Relaxed surfaces of ScInS3 (Fddd)

Miller indices refer to the conventional cell with roughly a = 10.5 Å, b = 7.4 Å, c = 22.2 Å. A slab's termination, or an adsorbate's site, needn't be the most stable one. Unless it was free, the lattice is the bulk crystal's, which may come from another functional.

A (100) slab (8 In, 24 S and 8 Sc atoms), relaxed in r2SCAN:
40
Lattice="7.4875 0 0 -3.7437 11.1113 0 0 0 23.1967" pbc="T T F"
S 3.995 1.731 7.14
S -0.251 9.38 7.14
S 3.89 5.531 7.475
S -0.146 5.58 7.475
S -0.052 1.755 7.634
S 3.796 9.357 7.634
Sc 5.59 3.732 7.713
Sc -1.846 7.38 7.713
In 2.005 0.169 7.777
In 1.738 10.942 7.777
In 3.709 5.549 10.02
In 0.035 5.563 10.02
Sc 0.009 1.8 10.23
S 5.668 3.724 10.198
S -1.924 7.387 10.198
Sc 3.735 9.311 10.23
S 1.793 0.007 10.324
S 1.951 11.104 10.324
S 1.827 3.743 10.355
S 1.917 7.369 10.355
S 0.045 1.813 12.842
S 3.699 9.298 12.842
S 0.079 5.548 12.873
S 3.665 5.563 12.873
S 3.692 1.832 12.999
Sc 1.863 3.756 12.967
Sc 1.88 7.356 12.967
S 0.052 9.28 12.999
In 5.651 0.007 13.177
In -1.907 11.104 13.177
In -0.134 5.387 15.42
In 3.877 5.724 15.42
Sc 3.769 1.824 15.483
Sc -0.025 9.287 15.483
S 1.924 3.801 15.562
S 1.82 7.31 15.562
S 5.47 0.024 15.722
S -1.726 11.087 15.722
S 5.364 3.825 16.057
S -1.621 7.286 16.057

A (013) slab (16 In, 48 S and 16 Sc atoms), relaxed in r2SCAN:
80
Lattice="10.7835 0 0 0 15.7988 0 0 0 22.9355" pbc="T T F"
S 5.212 1.567 6.912
S 2.876 9.466 6.912
S 7.774 3.874 7.183
S 0.313 11.773 7.183
S 0.221 1.076 7.467
S 5.506 6.553 7.472
S 10.636 6.883 7.522
S 7.867 8.976 7.467
S 2.582 14.453 7.472
S 8.236 14.782 7.522
S 2.765 3.925 7.576
Sc 5.269 3.993 7.648
S 5.323 11.824 7.576
Sc 2.819 11.893 7.648
In 2.764 1.398 7.704
Sc 8.093 6.413 7.723
In 5.324 9.297 7.704
Sc 10.778 14.313 7.723
In 7.563 1.42 7.813
In 0.525 9.319 7.813
Sc 0.038 1.284 9.982
Sc 8.05 9.183 9.982
Sc 2.673 3.975 10.112
In 0.024 6.585 10.074
In 5.348 6.573 10.088
Sc 5.415 11.875 10.112
In 2.74 14.472 10.088
In 8.063 14.484 10.074
S 2.626 1.279 10.236
S 8.237 1.291 10.246
S 5.282 3.985 10.164
S 2.714 6.525 10.214
S 8.034 6.607 10.161
S 5.462 9.178 10.236
S 10.634 9.19 10.246
S 2.806 11.884 10.164
S 5.373 14.424 10.214
S 0.053 14.506 10.161
S 0.095 3.924 10.262
S 7.993 11.823 10.262
S 5.462 1.298 12.7
S 10.634 1.286 12.69
S 2.714 3.951 12.722
S 0.095 6.552 12.674
S 2.626 9.197 12.7
S 8.237 9.185 12.69
S 5.373 11.851 12.722
S 7.993 14.452 12.674
In 5.348 3.903 12.848
S 8.034 3.869 12.774
Sc 2.673 6.501 12.824
S 5.282 6.491 12.772
S 0.053 11.769 12.774
In 2.74 11.803 12.848
S 2.806 14.391 12.772
Sc 5.415 14.4 12.824
In 0.024 3.891 12.861
In 8.063 11.791 12.861
Sc 8.05 1.293 12.953
Sc 0.038 9.192 12.953
In 0.525 1.157 15.123
In 7.563 9.056 15.123
In 5.324 1.179 15.231
Sc 8.093 4.063 15.212
In 2.764 9.078 15.231
Sc 10.778 11.962 15.212
Sc 5.269 6.483 15.287
Sc 2.819 14.382 15.287
S 10.636 3.593 15.414
S 2.765 6.551 15.359
S 8.236 11.493 15.414
S 5.323 14.451 15.359
S 7.867 1.5 15.468
S 5.506 3.923 15.463
S 0.221 9.4 15.468
S 2.582 11.822 15.463
S 7.774 6.602 15.752
S 0.313 14.501 15.752
S 2.876 1.01 16.024
S 5.212 8.909 16.024

A (001) slab (4 In, 12 S and 4 Sc atoms), relaxed in r2SCAN:
20
Lattice="6.5641 0 0 -2.2936 6.1503 0 0 0 24.0868" pbc="T T F"
S 1.272 1.42 7.329
S 2.998 4.731 7.329
Sc 3.282 0 7.82
In 0 0 9.061
In 2.135 3.075 9.109
S 4.382 1.481 9.39
S -0.111 4.67 9.39
S 1.208 1.512 10.995
S 3.063 4.638 10.995
Sc 3.282 0 11.276
Sc 2.135 3.075 12.811
S 4.21 1.563 13.091
S 0.061 4.587 13.091
S 1.035 1.595 14.697
S 3.235 4.556 14.697
In 3.282 0 14.977
In -1.147 3.075 15.026
Sc 2.135 3.075 16.267
S 4.145 1.655 16.758
S 0.125 4.495 16.758

A (311) slab (16 In, 48 S and 16 Sc atoms), relaxed in r2SCAN with the first 30 atoms held:
80
Lattice="11.725 0 0 3.5861 11.9311 0 0 0 27.7735" pbc="T T F"
Sc 12.395 11.72 11.621
S 6.432 5.163 11.92
In 12.301 5.244 11.879
S 9.984 10.686 12.028
Sc 4.111 10.686 12.145
Sc 4.142 4.172 12.422
S 9.994 4.172 12.539
S 13.546 9.695 12.647
In 7.677 9.614 12.688
Sc 7.583 3.138 12.946
S 1.731 3.232 13.016
S 5.361 8.646 13.295
S 5.293 2.147 13.448
In 11.149 2.066 13.489
S 8.833 1.003 13.91
S 8.755 7.525 13.863
S 12.295 6.381 14.325
In 6.438 6.462 14.284
S 4.088 11.814 14.478
S 4.131 5.296 14.758
Sc 10.004 5.39 14.827
S 7.627 10.764 15.127
In 13.496 10.845 15.086
S 7.594 4.356 15.234
Sc 1.721 4.356 15.351
Sc 5.337 9.773 15.629
S 11.189 9.774 15.746
In 5.287 3.284 15.894
S 11.155 3.365 15.853
Sc 8.778 8.739 16.153
S 9.799 8.067 7.482
S 1.437 0.147 7.661
S 13.492 7.107 7.98
S 5.554 5.786 8.089
In 7.798 6.884 8.373
Sc 11.191 6.196 8.679
S 8.693 11.604 8.688
S 8.98 4.796 8.847
In 14.838 11.448 8.901
Sc 2.94 5.27 9.153
S 12.471 10.587 9.234
Sc 6.416 10.787 9.272
S 12.447 4.191 9.512
In 6.606 4.085 9.585
Sc 9.875 9.574 9.553
S 4.197 9.399 9.945
S 4.224 3.12 10.03
In 13.499 8.374 10.22
S 7.596 8.635 10.198
S 7.557 1.907 10.643
S 11.162 7.47 10.818
In 5.236 0.835 10.994
S 11.091 0.806 11.114
S 2.957 6.29 11.413
S 6.461 11.708 11.614
S 2.987 8.751 16.16
S 2.905 2.238 16.36
S 6.496 7.722 16.66
In 12.351 7.693 16.78
S 6.425 1.058 16.956
S 10.031 6.621 17.131
In 4.088 0.154 17.554
S 13.578 11.825 17.575
S 1.638 5.408 17.744
S 5.251 11.06 17.829
In 10.981 4.443 18.188
Sc 11.299 10.885 18.22
S 5.14 4.337 18.261
Sc 3.033 9.673 18.501
S 8.702 9.872 18.54
Sc 2.922 3.258 18.62
S 8.608 3.733 18.927
In 6.336 9.011 18.872
Sc 6.396 2.332 19.095
S 12.48 8.856 19.086
In 9.79 1.644 19.401
S 12.033 2.742 19.684
S 4.095 1.421 19.794
S 4.425 8.381 20.112
S 7.788 0.461 20.292
